Relaxed point defects in Sc2O2Se (P21/m)

Each is one defect in a periodic cell, named by the atoms that it adds and removes. Nearby atoms may have rearranged, and its site needn't be the most stable one. Unless it was free, the lattice is the bulk crystal's, which may come from another functional.

Cr in place of one Sc atom (CrO24Sc23Se12, charge +3, atomic moments summing to 1.9 μB), loosely relaxed in r2SCAN:
60
Lattice="6.0405 -7.592 -0.0289 1.9934 7.592 -6.7542 4.0471 7.592 6.7253" pbc="T T T"
O 7.686 0.956 -6.011
Se 4.717 4.756 -4.991
O 7.417 2.853 -4.253
O 7.412 -0.927 -4.236
Sc 8.233 0.961 -3.97
Sc 8.207 4.757 -3.982
Sc 2.167 4.753 -3.94
Sc 5.861 2.845 -2.864
Sc 5.859 -0.908 -2.849
Sc 5.876 6.632 -2.822
O 6.679 8.528 -2.553
O 6.66 -2.788 -2.533
O 6.694 0.965 -2.506
O 6.669 4.719 -2.544
Se 3.335 -0.915 -1.789
Se 9.367 2.806 -1.812
Se 3.341 2.937 -1.786
Se 9.385 6.571 -1.825
Se 3.335 6.659 -1.783
O 6.451 -4.719 -0.801
O 6.442 -0.819 -0.784
O 6.43 2.737 -0.788
O 6.443 6.628 -0.794
O 6.418 10.431 -0.795
Sc 7.286 -2.807 -0.579
Sc 1.201 0.951 -0.589
Cr 7.092 0.963 -0.586
Sc 7.282 4.721 -0.586
Sc 7.261 8.539 -0.57
Sc 7.266 12.327 -0.573
Sc 4.856 -4.738 0.523
Sc 4.799 -0.948 0.54
Sc 4.801 2.849 0.544
Sc 4.855 6.625 0.521
Sc 10.892 6.649 0.509
Sc 4.843 10.446 0.536
O 5.686 -2.812 0.717
O 5.675 0.952 0.712
O 5.687 4.711 0.722
O 5.67 8.535 0.765
O 5.687 12.342 0.76
Se 8.607 0.945 1.38
Se 2.736 0.985 1.722
Se 8.757 4.695 1.738
Se 2.72 4.785 1.772
Se 8.759 8.538 1.758
O 5.405 -0.94 2.508
O 5.413 2.828 2.505
O 5.393 6.624 2.505
O 5.386 10.445 2.525
Sc 6.218 0.946 2.796
Sc 6.222 4.727 2.773
Sc 6.187 8.534 2.784
Sc 3.884 2.83 3.93
Sc 9.918 2.903 3.93
Sc 3.882 6.587 3.949
O 4.582 8.541 4.144
O 4.707 4.717 4.2
Se 7.391 2.761 4.938
O 4.432 6.636 5.948

Cr in place of one Sc atom (CrO24Sc23Se12, charge +1, atomic moments summing to 2 μB), relaxed in r2SCAN:
60
Lattice="6.0405 -7.592 -0.0289 1.9934 7.592 -6.7542 4.0471 7.592 6.7253" pbc="T T T"
O 7.696 0.939 -5.98
Se 4.732 4.731 -5.015
O 7.407 -0.939 -4.213
O 7.414 2.823 -4.213
Sc 8.239 4.729 -3.951
Sc 8.241 0.941 -3.908
Sc 2.19 4.747 -3.924
Sc 5.861 -0.95 -2.811
Sc 5.865 2.848 -2.82
Sc 5.875 6.646 -2.848
O 6.67 4.743 -2.561
O 6.685 8.548 -2.581
O 6.669 -2.838 -2.544
O 6.632 0.946 -2.473
Se 9.403 2.908 -1.856
Se 3.323 -0.961 -1.786
Se 3.325 2.848 -1.786
Se 3.361 6.6 -1.836
Se 9.375 6.649 -1.815
O 6.416 -4.753 -0.805
O 6.456 -0.946 -0.759
O 6.461 2.839 -0.769
O 6.427 6.657 -0.813
O 6.414 10.444 -0.812
Sc 7.283 -2.846 -0.574
Sc 1.206 0.943 -0.575
Cr 7.033 0.949 -0.559
Sc 7.289 4.748 -0.59
Sc 7.272 8.551 -0.596
Sc 7.265 12.337 -0.591
Sc 4.812 -1.002 0.539
Sc 4.815 2.888 0.527
Sc 10.877 6.65 0.528
Sc 4.832 6.657 0.507
Sc 4.829 10.452 0.523
Sc 4.837 -4.769 0.557
O 5.592 0.946 0.68
O 5.687 4.764 0.734
O 5.675 8.554 0.75
O 5.695 -2.877 0.764
O 5.691 12.348 0.764
Se 8.635 0.965 1.448
Se 8.768 4.733 1.732
Se 2.74 4.785 1.749
Se 8.763 8.532 1.739
Se 2.72 0.971 1.751
O 5.444 -0.95 2.495
O 5.443 2.849 2.484
O 5.399 6.654 2.5
O 5.395 10.444 2.513
Sc 6.224 0.95 2.759
Sc 6.232 4.759 2.772
Sc 6.206 8.547 2.784
Sc 3.878 2.848 3.899
Sc 9.901 2.874 3.905
Sc 3.86 6.615 3.917
O 4.6 8.539 4.148
O 4.692 4.74 4.18
Se 7.383 2.823 4.938
O 4.412 6.64 5.939

Cr in place of one Sc atom (CrO24Sc23Se12, charge +2, atomic moments summing to 1.2 μB), loosely relaxed in r2SCAN:
60
Lattice="6.0405 -7.592 -0.0289 1.9934 7.592 -6.7542 4.0471 7.592 6.7253" pbc="T T T"
O 7.69 0.956 -6.009
Se 4.72 4.756 -4.982
O 7.425 2.855 -4.251
O 7.424 -0.93 -4.234
Sc 8.24 0.961 -3.963
Sc 8.209 4.761 -3.978
Sc 2.175 4.749 -3.936
Sc 5.85 -0.91 -2.858
Sc 5.846 2.844 -2.876
Sc 5.861 6.638 -2.836
O 6.656 4.724 -2.551
O 6.671 8.53 -2.556
O 6.656 -2.793 -2.537
O 6.68 0.966 -2.517
Se 3.327 -0.932 -1.791
Se 9.348 2.794 -1.802
Se 3.328 2.928 -1.789
Se 9.375 6.583 -1.824
Se 3.321 6.681 -1.775
O 6.442 -4.721 -0.802
O 6.447 -0.824 -0.792
O 6.432 2.746 -0.799
O 6.43 6.629 -0.8
O 6.407 10.429 -0.801
Sc 7.291 -2.806 -0.584
Sc 1.21 0.951 -0.589
Cr 7.136 0.965 -0.608
Sc 7.283 4.721 -0.594
Sc 7.264 8.536 -0.575
Sc 7.272 12.322 -0.577
Sc 4.848 -4.737 0.527
Sc 4.807 -0.938 0.534
Sc 4.809 2.843 0.539
Sc 4.852 6.629 0.529
Sc 10.886 6.647 0.513
Sc 4.838 10.439 0.542
O 5.688 -2.811 0.718
O 5.7 0.954 0.705
O 5.69 4.713 0.726
O 5.68 8.534 0.774
O 5.688 12.338 0.761
Se 8.613 0.956 1.416
Se 2.744 0.982 1.732
Se 8.765 4.692 1.74
Se 2.721 4.783 1.781
Se 8.767 8.52 1.759
O 5.408 -0.937 2.509
O 5.417 2.827 2.508
O 5.4 6.625 2.513
O 5.393 10.443 2.53
Sc 6.225 0.946 2.8
Sc 6.23 4.726 2.785
Sc 6.203 8.533 2.799
Sc 3.869 2.826 3.915
Sc 9.91 2.901 3.925
Sc 3.871 6.587 3.945
O 4.578 8.54 4.146
O 4.692 4.715 4.198
Se 7.384 2.789 4.929
O 4.428 6.634 5.948

Cr in place of one Sc atom (CrO24Sc23Se12, charge -3, atomic moments summing to 2.1 μB), loosely relaxed in r2SCAN:
60
Lattice="6.0405 -7.592 -0.0289 1.9934 7.592 -6.7542 4.0471 7.592 6.7253" pbc="T T T"
O 7.552 0.953 -6.151
Se 4.736 4.697 -5.02
O 7.438 -0.965 -4.264
O 7.442 2.87 -4.265
Cr 7.951 0.958 -4.107
Sc 8.241 4.749 -3.954
Sc 2.217 4.77 -3.918
Sc 5.852 -0.945 -2.877
Sc 5.835 2.843 -2.887
Sc 5.824 6.647 -2.864
O 6.672 -2.839 -2.572
O 6.615 0.958 -2.578
O 6.652 4.759 -2.583
O 6.648 8.541 -2.572
Se 3.327 -0.977 -1.779
Se 3.328 2.825 -1.776
Se 9.352 6.663 -1.82
Se 9.35 2.919 -1.723
Se 3.324 6.545 -1.696
O 6.433 -4.717 -0.815
O 6.42 -0.931 -0.821
O 6.41 2.853 -0.82
O 6.414 6.638 -0.818
O 6.414 10.42 -0.826
Sc 7.296 -2.82 -0.587
Sc 7.301 0.953 -0.645
Sc 7.277 4.724 -0.608
Sc 7.275 8.52 -0.591
Sc 7.268 12.313 -0.594
Sc 1.205 0.945 -0.532
Sc 4.823 -4.697 0.513
Sc 4.828 -0.907 0.533
Sc 4.82 2.844 0.538
Sc 10.848 6.625 0.482
Sc 4.841 10.434 0.546
Sc 4.839 6.637 0.551
O 5.683 -2.812 0.745
O 5.706 0.958 0.747
O 5.687 12.316 0.75
O 5.693 4.737 0.768
O 5.689 8.531 0.768
Se 8.769 0.945 1.721
Se 8.774 4.743 1.733
Se 8.757 8.515 1.725
Se 2.692 0.935 1.752
Se 2.721 4.721 1.771
O 5.427 -0.942 2.513
O 5.428 2.837 2.523
O 5.448 6.634 2.536
O 5.449 10.439 2.528
Sc 6.24 0.952 2.795
Sc 6.244 4.737 2.812
Sc 6.26 8.548 2.83
Sc 3.823 2.83 3.889
Sc 9.917 2.852 3.882
Sc 3.852 6.63 3.895
O 4.656 4.728 4.183
O 4.657 8.539 4.2
Se 7.375 2.852 4.927
O 4.421 6.616 5.926

Cr in place of one Sc atom (CrO24Sc23Se12, charge -2, atomic moments summing to 0.9 μB), loosely relaxed in r2SCAN:
60
Lattice="6.0405 -7.592 -0.0289 1.9934 7.592 -6.7542 4.0471 7.592 6.7253" pbc="T T T"
O 7.489 0.94 -6.256
Se 4.734 4.752 -5.006
O 7.401 -1.006 -4.27
Cr 7.063 0.938 -4.338
O 7.369 2.886 -4.257
Sc 8.213 4.706 -3.961
Sc 2.2 4.786 -3.92
Sc 5.828 6.656 -2.862
Sc 5.868 -0.966 -2.831
Sc 5.844 2.902 -2.809
O 6.649 8.534 -2.576
O 6.696 -2.865 -2.54
O 6.468 0.979 -2.476
O 6.67 4.791 -2.541
Se 3.335 -0.985 -1.76
Se 3.34 2.838 -1.757
Se 9.36 6.665 -1.813
Se 9.359 2.914 -1.692
Se 3.335 6.585 -1.679
O 6.462 -4.713 -0.795
O 6.458 -0.943 -0.774
O 6.439 2.889 -0.759
O 6.407 6.652 -0.798
O 6.413 10.405 -0.831
Sc 7.32 0.966 -0.654
Sc 7.308 -2.818 -0.578
Sc 7.282 4.755 -0.574
Sc 7.267 8.528 -0.603
Sc 7.287 12.299 -0.61
Sc 1.19 0.942 -0.511
Sc 4.835 -4.68 0.51
Sc 10.873 6.566 0.48
Sc 4.858 -0.897 0.553
Sc 4.845 2.814 0.568
Sc 4.845 6.636 0.56
Sc 4.856 10.418 0.555
O 5.731 12.277 0.745
O 5.711 -2.803 0.753
O 5.776 0.962 0.768
O 5.691 4.752 0.791
O 5.706 8.534 0.783
Se 8.8 0.941 1.747
Se 2.786 0.954 1.673
Se 8.78 4.726 1.738
Se 8.704 8.506 1.703
Se 2.736 4.735 1.795
O 5.439 -0.94 2.528
O 5.448 2.837 2.538
O 5.444 10.432 2.544
O 5.441 6.637 2.553
Sc 6.259 0.939 2.806
Sc 6.251 4.738 2.822
Sc 6.252 8.541 2.846
Sc 3.812 2.823 3.878
Sc 9.941 2.853 3.901
Sc 3.87 6.632 3.918
O 4.656 4.715 4.178
O 4.669 8.534 4.216
Se 7.377 2.867 4.932
O 4.46 6.586 5.934

Cr in place of one Sc atom (CrO48Sc47Se24, charge -1, atomic moments summing to 3.4 μB), relaxed in r2SCAN:
120
Lattice="8.0339 -7.592 -6.7831 8.0339 7.592 -6.7831 2.0537 0 13.4795" pbc="T T T"
Sc 13.884 -0.952 -9.64
O 14.685 0.943 -9.39
Se 11.339 -0.957 -8.559
Se 11.34 2.835 -8.564
O 14.406 -0.972 -7.593
Sc 9.245 -2.863 -7.361
Sc 9.244 0.943 -7.355
Cr 14.951 0.943 -7.414
Sc 9.246 4.748 -7.361
Sc 12.834 -0.98 -6.224
Sc 12.835 2.865 -6.225
O 7.7 -6.649 -5.972
O 7.685 -2.859 -5.99
O 13.73 -2.864 -6.013
O 7.665 0.943 -6.003
O 13.587 0.943 -5.963
O 7.685 4.744 -5.991
Se 10.778 -2.845 -5.069
Se 10.779 4.733 -5.07
Se 10.726 0.94 -5.012
O 13.476 -0.971 -4.254
O 13.476 2.857 -4.255
O 7.441 -4.749 -4.228
O 7.433 -0.96 -4.232
O 7.433 2.845 -4.232
O 7.441 6.634 -4.228
Sc 8.225 0.943 -3.951
Sc 14.283 0.943 -4.011
Sc 8.261 -6.649 -3.886
Sc 8.26 -2.864 -3.933
Sc 8.26 4.748 -3.933
Sc 5.851 -4.754 -2.856
Sc 11.884 -4.748 -2.883
Sc 5.849 -0.965 -2.854
Sc 11.89 -0.954 -2.887
Sc 11.89 2.84 -2.888
Sc 5.848 2.851 -2.854
O 6.659 -2.854 -2.575
O 12.695 -2.855 -2.598
O 6.638 0.943 -2.574
O 12.696 0.943 -2.607
O 6.659 4.74 -2.576
Se 9.401 -4.684 -1.857
Se 9.4 6.578 -1.857
Se 3.322 -0.966 -1.773
Se 15.399 -0.968 -1.806
Se 9.355 -0.92 -1.796
Se 9.352 2.811 -1.8
Se 3.322 2.852 -1.768
O 6.374 -4.733 -0.81
O 6.407 -0.959 -0.813
O 12.442 -0.954 -0.841
O 6.407 2.845 -0.813
O 12.44 2.839 -0.841
Sc 7.263 -2.874 -0.598
Sc 13.293 -2.855 -0.624
Sc 1.226 0.943 -0.555
Sc 7.258 0.943 -0.605
Sc 13.304 0.943 -0.636
Sc 7.262 4.761 -0.598
Sc 10.843 -4.757 0.505
Sc 10.87 -0.955 0.517
Sc 16.926 -0.944 0.501
Sc 10.869 2.84 0.516
Sc 4.839 -0.953 0.552
Sc 4.839 2.839 0.553
O 11.716 -2.854 0.728
O 11.729 0.943 0.731
O 11.716 4.739 0.728
O 5.696 -2.843 0.769
O 5.699 0.943 0.762
Se 8.767 -6.657 1.744
Se 8.773 -2.854 1.722
Se 14.807 -2.856 1.688
Se 2.75 0.943 1.732
Se 8.776 0.934 1.721
Se 14.811 0.94 1.676
Se 8.775 4.745 1.722
O 11.474 -4.755 2.482
O 5.447 -0.953 2.523
O 11.476 -0.956 2.491
O 5.447 2.838 2.524
O 11.476 2.841 2.49
Sc 6.25 -2.85 2.812
Sc 12.275 -2.861 2.773
Sc 6.243 0.943 2.813
Sc 12.288 0.943 2.779
Sc 6.25 4.736 2.813
Sc 12.276 4.746 2.773
Sc 9.879 -4.779 3.851
Sc 3.85 -0.958 3.9
Sc 9.892 -0.96 3.866
Sc 9.892 2.846 3.866
Sc 9.881 6.665 3.851
O 10.688 -2.862 4.146
O 10.689 4.748 4.147
O 10.729 -6.649 4.163
O 4.661 -2.852 4.184
O 4.66 0.943 4.187
O 10.694 0.943 4.151
Se 7.365 -4.74 4.977
Se 7.368 -0.965 4.957
Se 7.368 2.845 4.957
O 10.45 -4.76 5.912
O 4.411 -0.953 5.949
O 10.448 -0.96 5.913
O 4.41 2.838 5.949
O 10.448 2.845 5.912
O 10.452 6.645 5.913
Sc 5.26 -2.852 6.158
Sc 5.262 0.943 6.157
Sc 8.89 -4.762 7.284
Sc 8.88 -0.966 7.278
Sc 2.811 -0.949 7.288
Sc 8.88 2.851 7.278
O 3.677 0.943 7.502
Se 6.775 -2.852 8.475
Se 6.773 0.94 8.472
O 3.441 -0.952 9.264
Sc 4.247 0.943 9.546

Cr in place of one Sc atom (CrO48Sc47Se24, atomic moments summing to 2.7 μB), relaxed in r2SCAN:
120
Lattice="8.0339 -7.592 -6.7831 8.0339 7.592 -6.7831 2.0537 0 13.4795" pbc="T T T"
Sc 13.88 -0.955 -9.612
O 14.65 0.948 -9.262
Se 11.354 -0.959 -8.561
Se 11.356 2.853 -8.559
O 14.487 -0.949 -7.558
Sc 9.245 -2.855 -7.352
Cr 15.072 0.947 -7.356
Sc 9.245 4.751 -7.352
Sc 9.243 0.948 -7.344
Sc 12.844 -0.992 -6.251
Sc 12.845 2.887 -6.251
O 13.634 0.947 -6.104
O 7.692 -6.644 -5.977
O 7.68 -2.863 -5.984
O 13.724 -2.862 -6.034
O 7.668 0.948 -5.991
O 7.68 4.759 -5.984
Se 10.772 -2.834 -5.059
Se 10.772 4.733 -5.058
Se 10.756 0.949 -5.027
O 13.47 -0.944 -4.287
O 13.471 2.84 -4.287
O 7.413 -4.765 -4.212
O 7.43 -0.958 -4.229
O 7.43 2.853 -4.23
O 7.412 6.66 -4.213
Sc 14.271 0.948 -4.012
Sc 8.249 -6.644 -3.889
Sc 8.243 -2.862 -3.934
Sc 8.229 0.947 -3.946
Sc 8.243 4.757 -3.934
Sc 11.887 -4.744 -2.9
Sc 5.838 -0.952 -2.861
Sc 11.885 -0.946 -2.895
Sc 5.838 2.847 -2.861
Sc 11.885 2.843 -2.896
Sc 5.847 -4.741 -2.828
O 6.647 -2.85 -2.563
O 12.695 -2.842 -2.615
O 6.641 0.947 -2.581
O 12.703 0.948 -2.614
O 6.647 4.746 -2.563
Se 9.385 -4.694 -1.87
Se 9.386 6.594 -1.87
Se 3.299 -0.941 -1.787
Se 9.358 -0.942 -1.8
Se 15.393 -0.941 -1.843
Se 3.3 2.836 -1.79
Se 9.356 2.84 -1.8
O 6.454 -4.748 -0.775
O 6.4 -0.947 -0.82
O 12.442 -0.947 -0.849
O 6.399 2.842 -0.82
O 12.441 2.843 -0.849
Sc 13.293 -2.851 -0.637
Sc 7.281 -2.843 -0.594
Sc 1.196 0.948 -0.589
Sc 7.259 0.947 -0.608
Sc 13.305 0.948 -0.638
Sc 7.28 4.739 -0.594
Sc 10.843 -4.747 0.484
Sc 4.827 -0.943 0.54
Sc 10.872 -0.946 0.515
Sc 16.906 -0.937 0.504
Sc 4.826 2.837 0.54
Sc 10.872 2.841 0.515
O 5.691 -2.835 0.749
O 11.716 -2.849 0.718
O 11.737 0.948 0.731
O 11.716 4.744 0.718
O 5.688 0.948 0.755
Se 8.653 -6.64 1.489
Se 8.773 -2.839 1.727
Se 14.804 -2.85 1.682
Se 8.776 0.947 1.717
Se 14.819 0.947 1.694
Se 2.724 0.95 1.725
Se 8.772 4.736 1.726
O 11.436 -4.75 2.47
O 5.445 -0.95 2.51
O 11.481 -0.952 2.49
O 5.444 2.845 2.51
O 11.481 2.847 2.49
Sc 12.272 -2.86 2.761
Sc 6.246 -2.847 2.797
Sc 6.247 0.948 2.802
Sc 12.289 0.948 2.774
Sc 6.245 4.742 2.797
Sc 12.273 4.755 2.762
Sc 9.87 -4.724 3.865
Sc 3.853 -0.953 3.883
Sc 9.892 -0.947 3.866
Sc 9.892 2.842 3.867
Sc 9.871 6.62 3.865
O 10.628 -6.644 4.112
O 4.662 -2.854 4.169
O 10.697 -2.845 4.151
O 4.659 0.947 4.17
O 10.705 0.948 4.157
O 10.698 4.741 4.151
Se 7.36 -4.756 4.942
Se 7.365 -0.956 4.954
Se 7.366 2.847 4.95
O 10.432 -4.75 5.902
O 4.405 -0.951 5.932
O 10.447 -0.954 5.919
O 4.405 2.845 5.932
O 10.447 2.85 5.92
O 10.432 6.645 5.902
Sc 5.259 -2.846 6.146
Sc 5.255 0.947 6.147
Sc 8.872 -4.76 7.287
Sc 8.874 -0.96 7.279
Sc 2.809 -0.949 7.267
Sc 8.874 2.855 7.279
O 3.666 0.948 7.496
Se 6.771 -2.847 8.466
Se 6.759 0.946 8.47
O 3.402 -0.946 9.253
Sc 4.216 0.948 9.542
